Relaxed structures: SrPdSi3

In SrPdSi3, a fraction x of the Si atoms was replaced by Ge. Every composition used one cell of 10 atoms with 6 of these sites, and the atoms and the lattice relaxed.

SrPdSi3 (Fmm2), relaxed in r2SCAN (VASP):
{"group": "Fmm2", "cell": {"a": 6.089, "b": 6.093, "c": 10.025}, "sites": [["Pd", "4a", 0, 0, 0.6424], ["Si", "4a", 0, 0, 0.394], ["Si", "8b", 0.25, 0.25, 0.2566], ["Sr", "4a", 0, 0, 0.0014]]}

SrPdSi3 (Fmm2), relaxed in PBEsol (Quantum ESPRESSO):
{"group": "Fmm2", "cell": {"a": 6.048, "b": 6.05, "c": 9.93}, "sites": [["Pd", "4a", 0, 0, 0.6417], ["Si", "4a", 0, 0, 0.3957], ["Si", "8b", 0.25, 0.25, 0.2567], ["Sr", "4a", 0, 0, 0.0005]]}

SrPdSi2Ge (C2), relaxed in r2SCAN (VASP):
{"group": "C2", "cell": {"a": 6.183, "b": 10.064, "c": 4.344, "beta": 134.6}, "sites": [["Ge", "2b", 0, 0.2571, 0.5], ["Pd", "2a", 0, 0.6398, 0], ["Si", "2a", 0, 0.3967, 0], ["Si", "2b", 0, 0.756, 0.5], ["Sr", "2a", 0, 0.0017, 0]]}

SrPdSi2Ge (C2), relaxed in PBEsol (Quantum ESPRESSO):
{"group": "C2", "cell": {"a": 6.138, "b": 9.983, "c": 4.313, "beta": 134.61}, "sites": [["Ge", "2b", 0, 0.2571, 0.5], ["Pd", "2a", 0, 0.6393, 0], ["Si", "2a", 0, 0.3979, 0], ["Si", "2b", 0, 0.7561, 0.5], ["Sr", "2a", 0, 0.0009, 0]]}

Sr2Pd2Si3Ge3 (C2), relaxed in PBEsol (Quantum ESPRESSO):
{"group": "C2", "cell": {"a": 6.183, "b": 9.999, "c": 6.188, "beta": 90.47}, "sites": [["Ge", "2a", 0, 0.9932, 0], ["Ge", "2b", 0, 0.493, 0.5], ["Ge", "2b", 0, 0.9941, 0.5], ["Pd", "4c", 0.2437, 0.6119, 0.243], ["Si", "2a", 0, 0.4925, 0], ["Si", "4c", 0.2443, 0.3517, 0.7571], ["Sr", "4c", 0.2487, 0.7488, 0.7479]]}

Sr2Pd2SiGe5 (Amm2), relaxed in PBEsol (Quantum ESPRESSO):
{"group": "Amm2", "cell": {"a": 6.256, "b": 6.253, "c": 10.131}, "sites": [["Ge", "2b", 0.5, 0, 0.9003], ["Ge", "8f", 0.2439, 0.2459, 0.2553], ["Pd", "2a", 0, 0, 0.6359], ["Pd", "2b", 0.5, 0, 0.1437], ["Si", "2a", 0, 0, 0.4005], ["Sr", "2a", 0, 0, 0.9989], ["Sr", "2b", 0.5, 0, 0.5018]]}

SrPdGe3 (Fmm2), relaxed in r2SCAN (VASP):
{"group": "Fmm2", "cell": {"a": 6.335, "b": 6.337, "c": 10.288}, "sites": [["Ge", "4a", 0, 0, 0.5997], ["Ge", "8b", 0.25, 0.25, 0.2463], ["Pd", "4a", 0, 0, 0.3564], ["Sr", "4a", 0, 0, 0.0002]]}
